Relaxed surfaces of SiTe2 (P63mc)

Miller indices refer to the conventional cell with roughly a = 3.8 Å, c = 13.4 Å. A slab's termination, or an adsorbate's site, needn't be the most stable one. Unless it was free, the lattice is the bulk crystal's, which may come from another functional.

A (0001) slab (2 Si and 4 Te atoms), relaxed in r2SCAN+rVV10 with the first 2 atoms held:
6
Lattice="3.7887 0 0 -1.8944 3.2811 0 0 0 24.1866" pbc="T T F"
Te 0 0 10.344
Te 1.894 1.094 13.843
Te 0 2.187 7.132
Si 1.894 1.094 8.733
Si 0 2.187 15.452
Te 0 0 17.054

A (10-11) slab (20 Si and 40 Te atoms), relaxed in r2SCAN+rVV10 with the first 26 atoms held:
60
Lattice="7.5775 0 0 1.8944 13.8214 0 0 0 30.1967" pbc="T T F"
Si 1.894 5.223 11.761
Si 5.683 5.223 11.761
Si 3.789 12.004 12.292
Si 7.577 12.004 12.292
Te 1.894 10.185 12.973
Te 5.683 10.185 12.973
Te 3.789 6.525 13.205
Te 7.577 6.525 13.205
Te 1.894 3.144 13.505
Te 5.683 3.144 13.505
Te 3.789 13.047 14.799
Te 7.577 13.047 14.799
Si 3.789 4.444 14.948
Si 7.577 4.444 14.948
Si 1.894 11.225 15.479
Si 5.683 11.225 15.479
Te 3.789 9.406 16.161
Te 7.577 9.406 16.161
Te 1.894 5.747 16.392
Te 5.683 5.747 16.392
Te 3.789 2.365 16.692
Te 7.577 2.365 16.692
Te 1.894 12.268 17.986
Te 5.683 12.268 17.986
Si 1.894 3.665 18.136
Si 5.683 3.665 18.136
Te 1.83 5.293 6.718
Te 2.064 0.062 7.812
Te 5.626 7.171 8.039
Te 5.997 0.866 8.072
Si 3.443 5.933 8.587
Si 7.786 5.873 8.6
Si 6.056 13.337 9.111
Si 1.985 12.86 9.201
Te 7.444 11.189 9.372
Te 1.793 7.513 9.803
Te 3.543 10.792 9.954
Te 3.786 3.964 10.128
Te 7.556 3.915 10.17
Te 0.046 0.029 11.566
Te 3.799 0.059 11.593
Si 3.841 10.475 18.683
Si 7.63 10.469 18.675
Te 1.89 8.5 19.259
Te 5.657 8.494 19.25
Te 7.559 4.873 19.786
Te 3.801 4.799 19.911
Te 5.584 1.173 20.232
Te 1.682 1.222 20.291
Si 3.674 2.572 21.083
Si 7.386 2.744 21.12
Te 4.459 11.46 21.243
Te 8.238 11.454 21.275
Si 1.367 9.102 21.663
Si 5.167 9.1 21.655
Te 7.057 8.027 22.956
Te 3.266 8.187 23.054
Te 3.707 2.555 23.585
Te 7.119 3.283 23.561
Te 1.93 4.645 23.556
